Relaxed structures: P21/m ZrSe3(101) on F-43m AlAs(110)

3 cells of ZrSe3(101) on 6 of AlAs(110), with [010] along [001]; the film is strained by +3.9% and +0.5% in the plane and −1.5% along its normal. The learned potential PET-MAD placed the film on the substrate, for up to three pairs of terminations. DFT then relaxed up to 6 Å on each side of the interface, with the rest of the substrate held and the rest of the film rigid, and the same atoms of each slab alone.

The interface (54 Al, 54 As, 90 Se and 30 Zr atoms), relaxed in r2SCAN+rVV10:
228
Lattice="0 11.3344 0 -12.0219 0 0 0 0 53.76" pbc="T T F"
As -10.022 4.08 7.307
As -6.015 4.08 7.307
As -2.008 4.08 7.307
As -10.022 9.747 7.307
As -6.015 9.747 7.307
As -2.008 9.747 7.307
Al -8.018 5.238 7.986
Al -4.011 5.238 7.986
Al -0.003 5.238 7.986
Al -8.018 10.906 7.986
Al -4.011 10.906 7.986
Al -0.003 10.906 7.986
Al -10.018 2.849 9.429
Al -6.01 2.849 9.429
Al -2.003 2.849 9.429
Al -10.018 8.516 9.429
Al -6.01 8.516 9.429
Al -2.003 8.516 9.429
As -8.015 1.425 9.542
As -4.008 1.425 9.542
As -0.001 1.425 9.542
As -8.015 7.093 9.542
As -4.008 7.093 9.542
As -0.001 7.093 9.542
As -10.017 4.222 11.505
As -6.01 4.222 11.505
As -2.003 4.222 11.505
Al -12.02 5.653 11.545
Al -8.013 5.653 11.545
Al -4.006 5.653 11.545
As -10.017 9.889 11.505
As -6.01 9.889 11.505
As -2.003 9.889 11.505
Al -12.02 11.32 11.545
Al -8.013 11.32 11.545
Al -4.006 11.32 11.545
As -8.015 1.417 13.528
As -4.007 1.417 13.528
As 0 1.417 13.528
Al -10.018 2.834 13.528
Al -6.011 2.834 13.528
Al -2.004 2.834 13.528
As -8.015 7.084 13.528
As -4.007 7.084 13.528
As 0 7.084 13.528
Al -10.018 8.501 13.528
Al -6.011 8.501 13.528
Al -2.004 8.501 13.528
Al -8.015 0 15.531
Al -4.007 0 15.531
Al 0 0 15.531
As -10.018 4.25 15.531
As -6.011 4.25 15.531
As -2.004 4.25 15.531
Al -8.015 5.667 15.531
Al -4.007 5.667 15.531
Al 0 5.667 15.531
As -10.018 9.918 15.531
As -6.011 9.918 15.531
As -2.004 9.918 15.531
As -8.015 1.417 17.535
As -4.007 1.417 17.535
As 0 1.417 17.535
Al -10.018 2.834 17.535
Al -6.011 2.834 17.535
Al -2.004 2.834 17.535
As -8.015 7.084 17.535
As -4.007 7.084 17.535
As 0 7.084 17.535
Al -10.018 8.501 17.535
Al -6.011 8.501 17.535
Al -2.004 8.501 17.535
Al -12.006 0.014 19.532
Al -8.011 0.036 19.54
As -10.005 4.21 19.546
Al -12.002 5.632 19.524
Al -8.021 5.644 19.512
Al -4.03 5.616 19.51
As -10.008 9.943 19.538
As -6.035 9.932 19.539
As -2.003 9.954 19.491
Al -4.036 0.014 19.575
As -6.023 4.193 19.612
As -2.009 4.21 19.552
As -4.045 7.133 21.416
Al -1.978 8.403 21.373
As -11.984 1.429 21.544
Al -2.036 2.72 21.54
As -11.945 7.108 21.495
As -8.083 7.147 21.459
Al -6.045 8.493 21.532
As -7.971 1.439 21.589
Al -9.989 2.866 21.621
Al -10.035 8.633 21.622
As -4.045 1.327 21.695
Al -5.962 2.875 21.747
Al -8.124 5.375 23.072
Al -8.07 10.906 23.128
Al -11.947 5.359 23.17
As -2.14 4.391 23.261
As -1.964 9.784 23.312
Al -4.106 5.79 23.416
Al -11.959 11.165 23.38
Al -4.083 10.931 23.486
As -6.063 4.375 23.744
As -6.111 9.613 23.712
As -9.991 4.064 23.752
As -10.026 9.754 23.828
Se -0.843 1.112 25.44
Se -0.894 8.795 25.437
Se -0.901 4.845 25.517
Se -3.863 6.866 25.602
Se -3.844 2.955 25.869
Se -3.846 10.803 25.931
Se -7.461 6.87 26.326
Se -7.474 3.072 26.727
Zr -5.533 8.81 26.698
Se -7.466 10.728 26.669
Zr -5.474 4.89 26.765
Zr -5.441 1.266 27.179
Se -11.509 1.202 27.374
Zr -1.502 6.865 27.421
Zr -1.552 3.111 27.521
Zr -1.442 10.554 27.46
Se -11.594 5.002 27.678
Se -11.559 8.664 27.662
Se -6.403 6.873 28.432
Se -3.215 5.005 28.549
Se -3.227 8.724 28.497
Se -3.104 1.161 28.66
Se -6.33 10.537 28.737
Se -6.344 3.213 28.815
Se -9.729 1.146 29.915
Se -9.753 4.934 29.89
Se -9.763 8.705 29.886
Se -0.777 3.06 30.225
Se -0.816 6.849 30.223
Se -0.771 10.622 30.215
Zr -2.41 1.183 31.347
Se -4.417 3.028 31.33
Zr -2.41 4.962 31.347
Se -4.417 6.806 31.33
Zr -2.41 8.74 31.347
Se -4.417 10.584 31.33
Se -8.362 1.217 31.832
Zr -10.371 3.051 31.825
Se -8.362 4.995 31.832
Zr -10.371 6.829 31.825
Se -8.362 8.773 31.832
Zr -10.371 10.607 31.825
Se -11.998 1.166 32.964
Se -11.998 4.944 32.964
Se -11.998 8.723 32.964
Se -3.081 3.115 33.263
Se -3.081 6.893 33.263
Se -3.081 10.671 33.263
Se -6.473 1.124 34.276
Se -6.473 4.903 34.276
Se -6.473 8.681 34.276
Se -9.566 3.071 34.576
Se -9.566 6.849 34.576
Se -9.566 10.627 34.576
Zr -11.194 1.183 35.714
Se -1.18 3.028 35.697
Zr -11.194 4.962 35.714
Se -1.18 6.806 35.697
Zr -11.194 8.74 35.714
Se -1.18 10.584 35.697
Se -5.125 1.217 36.199
Zr -7.133 3.051 36.192
Se -5.125 4.995 36.199
Zr -7.133 6.829 36.192
Se -5.125 8.773 36.199
Zr -7.133 10.607 36.192
Se -8.76 1.166 37.331
Se -8.76 4.944 37.331
Se -8.76 8.723 37.331
Se -11.865 3.115 37.63
Se -11.865 6.893 37.63
Se -11.865 10.671 37.63
Se -3.235 1.124 38.643
Se -3.235 4.903 38.643
Se -3.235 8.681 38.643
Se -6.329 3.071 38.943
Se -6.329 6.849 38.943
Se -6.329 10.627 38.943
Zr -7.956 1.183 40.081
Se -9.964 3.028 40.064
Zr -7.956 4.962 40.081
Se -9.964 6.806 40.064
Zr -7.956 8.74 40.081
Se -9.964 10.584 40.064
Se -1.887 1.217 40.566
Zr -3.896 3.051 40.559
Se -1.887 4.995 40.566
Zr -3.896 6.829 40.559
Se -1.887 8.773 40.566
Zr -3.896 10.607 40.559
Se -5.519 1.169 41.711
Se -5.519 4.948 41.711
Se -5.519 8.726 41.711
Se -8.605 3.084 41.98
Se -8.605 6.862 41.98
Se -8.605 10.64 41.98
Se -11.927 1.177 43.037
Se -11.927 4.955 43.037
Se -11.927 8.733 43.037
Se -3.095 3.063 43.266
Se -3.095 6.841 43.266
Se -3.095 10.62 43.266
Zr -4.644 1.175 44.514
Zr -4.644 4.953 44.514
Zr -4.644 8.732 44.514
Se -6.653 3.063 44.579
Se -6.653 6.841 44.579
Se -6.653 10.62 44.579
Zr -0.84 3.067 44.827
Zr -0.84 6.845 44.827
Zr -0.84 10.623 44.827
Se -10.828 1.178 45.118
Se -10.828 4.956 45.118
Se -10.828 8.734 45.118
Se -2.225 1.175 46.113
Se -2.225 4.953 46.113
Se -2.225 8.731 46.113
Se -5.205 3.066 46.425
Se -5.205 6.844 46.425
Se -5.205 10.622 46.425

The strained slab of P21/m ZrSe3(101) alone (90 Se and 30 Zr atoms), relaxed in r2SCAN+rVV10:
120
Lattice="0 11.3344 0 -12.0219 0 0 0 0 34.56" pbc="T T F"
Se -1.15 1.178 6.824
Se -1.15 4.956 6.824
Se -1.15 8.734 6.824
Se -4.075 3.07 7.131
Se -4.075 6.848 7.131
Se -4.075 10.626 7.131
Se -7.506 3.067 8.105
Se -7.506 6.845 8.105
Se -7.506 10.623 8.106
Zr -5.476 1.18 8.418
Zr -5.476 4.958 8.418
Zr -5.476 8.736 8.418
Se -11.703 1.182 8.659
Zr -1.687 3.068 8.736
Se -11.703 4.96 8.659
Zr -1.688 6.846 8.736
Se -11.703 8.738 8.658
Zr -1.688 10.625 8.736
Se -3.234 1.179 9.989
Se -3.234 4.957 9.989
Se -3.234 8.735 9.989
Se -6.434 3.074 10.201
Se -6.433 6.852 10.201
Se -6.433 10.63 10.201
Se -9.753 1.148 11.253
Se -9.753 4.926 11.253
Se -9.753 8.705 11.253
Se -0.798 3.068 11.518
Se -0.798 6.846 11.518
Se -0.798 10.624 11.518
Zr -2.425 1.184 12.678
Se -4.433 3.029 12.661
Zr -2.425 4.962 12.678
Se -4.433 6.807 12.661
Zr -2.425 8.74 12.678
Se -4.433 10.585 12.661
Se -8.378 1.217 13.163
Zr -10.386 3.051 13.156
Se -8.378 4.995 13.163
Zr -10.386 6.829 13.156
Se -8.378 8.774 13.163
Zr -10.386 10.607 13.156
Se -12.013 1.167 14.295
Se -12.013 4.945 14.295
Se -12.013 8.723 14.295
Se -3.097 3.115 14.594
Se -3.097 6.894 14.594
Se -3.097 10.672 14.594
Se -6.489 1.125 15.607
Se -6.489 4.903 15.607
Se -6.489 8.681 15.607
Se -9.582 3.071 15.907
Se -9.582 6.849 15.907
Se -9.582 10.627 15.907
Zr -11.21 1.184 17.046
Se -1.196 3.029 17.028
Zr -11.21 4.962 17.046
Se -1.196 6.807 17.028
Zr -11.21 8.74 17.046
Se -1.196 10.585 17.028
Se -5.141 1.217 17.53
Zr -7.149 3.051 17.523
Se -5.141 4.995 17.53
Zr -7.149 6.829 17.523
Se -5.141 8.774 17.53
Zr -7.149 10.607 17.523
Se -8.776 1.167 18.663
Se -8.776 4.945 18.663
Se -8.776 8.723 18.663
Se -11.881 3.115 18.961
Se -11.881 6.894 18.961
Se -11.881 10.672 18.961
Se -3.251 1.125 19.974
Se -3.251 4.903 19.974
Se -3.251 8.681 19.974
Se -6.344 3.071 20.274
Se -6.344 6.849 20.274
Se -6.344 10.627 20.274
Zr -7.972 1.184 21.413
Se -9.98 3.029 21.395
Zr -7.972 4.962 21.413
Se -9.98 6.807 21.395
Zr -7.972 8.74 21.413
Se -9.98 10.585 21.395
Se -1.903 1.217 21.897
Zr -3.911 3.051 21.89
Se -1.903 4.995 21.897
Zr -3.911 6.829 21.89
Se -1.903 8.774 21.897
Zr -3.911 10.607 21.89
Se -5.534 1.17 23.042
Se -5.534 4.948 23.042
Se -5.534 8.727 23.042
Se -8.621 3.085 23.311
Se -8.621 6.863 23.311
Se -8.621 10.641 23.311
Se -11.943 1.177 24.369
Se -11.943 4.956 24.369
Se -11.943 8.734 24.369
Se -3.111 3.064 24.597
Se -3.111 6.842 24.597
Se -3.111 10.62 24.597
Zr -4.659 1.176 25.845
Zr -4.659 4.954 25.845
Zr -4.659 8.732 25.845
Se -6.669 3.064 25.91
Se -6.669 6.842 25.91
Se -6.669 10.62 25.91
Zr -0.856 3.067 26.158
Zr -0.856 6.846 26.158
Zr -0.856 10.624 26.158
Se -10.844 1.179 26.45
Se -10.844 4.957 26.45
Se -10.844 8.735 26.45
Se -2.241 1.175 27.444
Se -2.241 4.954 27.444
Se -2.241 8.732 27.444
Se -5.221 3.067 27.756
Se -5.221 6.845 27.756
Se -5.221 10.623 27.756

The interface (54 Al, 54 As, 90 Se and 30 Zr atoms), relaxed in r2SCAN+rVV10:
228
Lattice="0 11.3344 0 -12.0219 0 0 0 0 57.6" pbc="T T F"
As -10.022 4.08 7.041
As -6.015 4.08 7.041
As -2.008 4.08 7.041
As -10.022 9.747 7.041
As -6.015 9.747 7.041
As -2.008 9.747 7.041
Al -8.018 5.238 7.72
Al -4.011 5.238 7.72
Al -0.003 5.238 7.72
Al -8.018 10.906 7.72
Al -4.011 10.906 7.72
Al -0.003 10.906 7.72
Al -10.018 2.849 9.163
Al -6.01 2.849 9.163
Al -2.003 2.849 9.163
Al -10.018 8.516 9.163
Al -6.01 8.516 9.163
Al -2.003 8.516 9.163
As -8.015 1.425 9.276
As -4.008 1.425 9.276
As -0.001 1.425 9.276
As -8.015 7.093 9.276
As -4.008 7.093 9.276
As -0.001 7.093 9.276
As -10.017 4.222 11.239
As -6.01 4.222 11.239
As -2.003 4.222 11.239
As -10.017 9.889 11.239
As -6.01 9.889 11.239
As -2.003 9.889 11.239
Al -12.02 5.653 11.279
Al -8.013 5.653 11.279
Al -4.006 5.653 11.279
Al -12.02 11.32 11.279
Al -8.013 11.32 11.279
Al -4.006 11.32 11.279
As -8.015 1.417 13.262
As -4.007 1.417 13.262
As 0 1.417 13.262
Al -10.018 2.834 13.262
Al -6.011 2.834 13.262
Al -2.004 2.834 13.262
As -8.015 7.084 13.262
As -4.007 7.084 13.262
As 0 7.084 13.262
Al -10.018 8.501 13.262
Al -6.011 8.501 13.262
Al -2.004 8.501 13.262
Al -8.015 0 15.265
Al -4.007 0 15.265
Al 0 0 15.265
As -10.018 4.25 15.265
As -6.011 4.25 15.265
As -2.004 4.25 15.265
Al -8.015 5.667 15.265
Al -4.007 5.667 15.265
Al 0 5.667 15.265
As -10.018 9.918 15.265
As -6.011 9.918 15.265
As -2.004 9.918 15.265
As -8.015 1.417 17.269
As -4.007 1.417 17.269
As 0 1.417 17.269
Al -10.018 2.834 17.269
Al -6.011 2.834 17.269
Al -2.004 2.834 17.269
As -8.015 7.084 17.269
As -4.007 7.084 17.269
As 0 7.084 17.269
Al -10.018 8.501 17.269
Al -6.011 8.501 17.269
Al -2.004 8.501 17.269
Al -8.021 11.306 19.239
Al -4.019 11.299 19.24
As -10.019 4.252 19.275
As -6.015 4.251 19.287
As -2.002 4.257 19.272
Al -12.016 5.689 19.297
Al -8.021 5.682 19.267
Al -4.012 5.674 19.258
As -10.03 9.88 19.303
As -6.022 9.879 19.296
As -2.001 9.885 19.307
Al -12.02 11.316 19.262
As -12.015 1.44 21.242
As -8.002 1.44 21.21
As -4.029 1.426 21.224
Al -2.009 2.821 21.272
Al -10.009 2.853 21.308
Al -6.02 2.87 21.342
As -8.045 7.112 21.293
As -4.016 7.12 21.275
As -12.012 7.057 21.382
Al -6.032 8.527 21.38
Al -1.976 8.498 21.37
Al -10.047 8.562 21.414
Al -8.043 5.228 22.814
Al -4.083 5.243 22.783
Al -7.998 10.97 22.802
Al -4.1 10.964 22.827
Al -12.013 5.212 23.016
Al -11.957 11.222 23.106
As -2.116 4.015 23.39
As -2.008 9.905 23.403
As -9.976 3.973 23.464
As -6.045 4.065 23.497
As -9.982 9.847 23.508
As -6.04 9.757 23.524
Se -0.462 1.331 25.423
Se -0.454 5.297 25.611
Se -0.446 8.986 25.596
Se -10.732 1.419 27.032
Se -10.721 5.288 27.241
Se -10.717 8.973 27.366
Zr -0.664 3.341 27.579
Zr -0.657 10.835 27.576
Zr -0.692 7.174 27.675
Se -2.286 1.459 28.499
Se -2.317 5.205 28.546
Se -2.368 9.033 28.584
Se -8.855 1.437 29.807
Se -8.831 5.218 29.813
Se -8.809 8.99 29.805
Se -11.789 3.34 30.145
Se -11.804 7.124 30.211
Se -11.797 10.905 30.168
Se -3.435 3.335 31.233
Se -3.442 7.115 31.243
Se -3.439 10.911 31.238
Zr -1.435 1.463 31.262
Zr -1.447 5.237 31.272
Zr -1.455 9.027 31.277
Se -7.389 1.445 31.645
Zr -9.4 3.33 31.733
Se -7.389 5.223 31.674
Zr -9.394 7.113 31.736
Se -7.396 9.004 31.707
Zr -9.402 10.879 31.728
Se -11.027 1.429 32.876
Se -11.027 5.207 32.876
Se -11.027 8.985 32.876
Se -2.11 3.377 33.174
Se -2.11 7.156 33.174
Se -2.11 10.934 33.174
Se -5.502 1.387 34.188
Se -5.502 5.165 34.188
Se -5.502 8.943 34.188
Se -8.595 3.333 34.487
Se -8.595 7.112 34.487
Se -8.595 10.89 34.487
Zr -10.223 1.446 35.626
Se -0.209 3.291 35.608
Zr -10.223 5.224 35.626
Se -0.209 7.069 35.608
Zr -10.223 9.002 35.626
Se -0.209 10.847 35.608
Se -4.154 1.479 36.11
Zr -6.162 3.313 36.103
Se -4.154 5.258 36.11
Zr -6.162 7.091 36.103
Se -4.154 9.036 36.11
Zr -6.162 10.87 36.103
Se -7.789 1.429 37.243
Se -7.789 5.207 37.243
Se -7.789 8.985 37.243
Se -10.894 3.377 37.541
Se -10.894 7.156 37.541
Se -10.894 10.934 37.541
Se -2.264 1.387 38.555
Se -2.264 5.165 38.555
Se -2.264 8.943 38.555
Se -5.358 3.333 38.854
Se -5.358 7.112 38.854
Se -5.358 10.89 38.854
Zr -6.985 1.446 39.993
Se -8.993 3.291 39.975
Zr -6.985 5.224 39.993
Se -8.993 7.069 39.975
Zr -6.985 9.002 39.993
Se -8.993 10.847 39.975
Se -0.916 1.479 40.477
Zr -2.924 3.313 40.47
Se -0.916 5.258 40.477
Zr -2.924 7.091 40.47
Se -0.916 9.036 40.477
Zr -2.924 10.87 40.47
Se -4.551 1.429 41.61
Se -4.551 5.207 41.61
Se -4.551 8.985 41.61
Se -7.657 3.377 41.908
Se -7.657 7.156 41.908
Se -7.657 10.934 41.908
Se -11.049 1.387 42.922
Se -11.049 5.165 42.922
Se -11.049 8.943 42.922
Se -2.12 3.333 43.221
Se -2.12 7.112 43.221
Se -2.12 10.89 43.221
Zr -3.736 1.439 44.365
Se -5.751 3.328 44.437
Zr -3.736 5.217 44.365
Se -5.751 7.106 44.437
Zr -3.736 8.995 44.365
Se -5.751 10.884 44.437
Se -9.688 1.42 44.83
Zr -11.681 3.298 44.828
Se -9.688 5.198 44.83
Zr -11.681 7.076 44.828
Se -9.688 8.976 44.83
Zr -11.681 10.854 44.828
Se -1.318 1.418 45.929
Se -1.318 5.196 45.929
Se -1.318 8.974 45.929
Se -4.318 3.327 46.288
Se -4.318 7.105 46.288
Se -4.318 10.883 46.288
Se -10.812 3.305 47.555
Se -10.812 7.083 47.555
Se -10.812 10.861 47.555
Zr -0.427 1.416 48.514
Zr -0.427 5.194 48.514
Zr -0.427 8.972 48.514
Se -2.401 3.313 48.925
Se -2.401 7.091 48.925
Se -2.401 10.869 48.925
Se -0.684 3.3 50.539
Se -0.684 7.078 50.539
Se -0.684 10.856 50.539

The strained slab of P21/m ZrSe3(101) alone (90 Se and 30 Zr atoms), relaxed in r2SCAN+rVV10:
120
Lattice="0 11.3344 0 -12.0219 0 0 0 0 38.4" pbc="T T F"
Se -0.442 1.464 6.713
Se -0.443 5.242 6.713
Se -0.447 9.02 6.713
Se -10.739 1.469 8.31
Se -10.739 5.247 8.309
Se -10.74 9.025 8.306
Zr -0.69 3.354 8.747
Zr -0.69 7.132 8.747
Zr -0.69 10.91 8.747
Se -2.326 1.468 9.71
Se -2.326 5.246 9.71
Se -2.326 9.024 9.711
Se -8.831 1.444 10.962
Se -8.831 5.222 10.962
Se -8.832 9 10.962
Se -11.788 3.356 11.315
Se -11.788 7.134 11.315
Se -11.788 10.912 11.315
Zr -1.434 1.474 12.421
Se -3.426 3.351 12.395
Zr -1.434 5.252 12.421
Se -3.426 7.129 12.395
Zr -1.434 9.03 12.421
Se -3.426 10.907 12.395
Se -7.378 1.455 12.809
Se -7.378 5.233 12.809
Se -7.378 9.011 12.808
Zr -9.391 3.338 12.884
Zr -9.391 7.116 12.884
Zr -9.391 10.894 12.884
Se -11.007 1.44 14.027
Se -11.007 5.218 14.027
Se -11.007 8.996 14.027
Se -2.09 3.388 14.326
Se -2.09 7.166 14.326
Se -2.09 10.944 14.326
Se -5.482 1.398 15.339
Se -5.482 5.176 15.339
Se -5.482 8.954 15.339
Se -8.575 3.344 15.639
Se -8.575 7.122 15.639
Se -8.575 10.9 15.639
Zr -10.203 1.457 16.777
Se -0.189 3.301 16.76
Zr -10.203 5.235 16.777
Se -0.189 7.079 16.76
Zr -10.203 9.013 16.777
Se -0.189 10.857 16.76
Se -4.134 1.49 17.262
Zr -6.142 3.324 17.255
Se -4.134 5.268 17.262
Zr -6.142 7.102 17.255
Se -4.134 9.046 17.262
Zr -6.142 10.88 17.255
Se -7.769 1.44 18.394
Se -7.769 5.218 18.394
Se -7.769 8.996 18.394
Se -10.874 3.388 18.693
Se -10.874 7.166 18.693
Se -10.874 10.944 18.693
Se -2.244 1.398 19.706
Se -2.244 5.176 19.706
Se -2.244 8.954 19.706
Se -5.338 3.344 20.006
Se -5.338 7.122 20.006
Se -5.338 10.9 20.006
Zr -6.965 1.457 21.145
Se -8.973 3.301 21.127
Zr -6.965 5.235 21.145
Se -8.973 7.079 21.127
Zr -6.965 9.013 21.145
Se -8.973 10.857 21.127
Se -0.896 1.49 21.629
Zr -2.905 3.324 21.622
Se -0.896 5.268 21.629
Zr -2.905 7.102 21.622
Se -0.896 9.046 21.629
Zr -2.905 10.88 21.622
Se -4.532 1.44 22.761
Se -4.532 5.218 22.761
Se -4.532 8.996 22.761
Se -7.637 3.388 23.06
Se -7.637 7.166 23.06
Se -7.637 10.944 23.06
Se -11.029 1.398 24.073
Se -11.029 5.176 24.073
Se -11.029 8.954 24.073
Se -2.1 3.344 24.373
Se -2.1 7.122 24.373
Se -2.1 10.9 24.373
Zr -3.716 1.45 25.516
Zr -3.716 5.228 25.516
Zr -3.716 9.006 25.516
Se -5.731 3.339 25.589
Se -5.731 7.117 25.589
Se -5.731 10.895 25.589
Se -9.669 1.43 25.982
Zr -11.661 3.309 25.98
Se -9.669 5.208 25.982
Zr -11.661 7.087 25.98
Se -9.669 8.986 25.982
Zr -11.661 10.865 25.98
Se -1.298 1.428 27.08
Se -1.298 5.206 27.08
Se -1.298 8.985 27.08
Se -4.298 3.338 27.44
Se -4.298 7.116 27.44
Se -4.298 10.894 27.44
Se -10.792 3.315 28.707
Se -10.792 7.093 28.707
Se -10.792 10.871 28.707
Zr -0.407 1.426 29.666
Zr -0.407 5.205 29.666
Zr -0.407 8.983 29.666
Se -2.381 3.323 30.077
Se -2.381 7.101 30.077
Se -2.381 10.88 30.077
Se -0.664 3.31 31.691
Se -0.664 7.088 31.691
Se -0.664 10.866 31.691
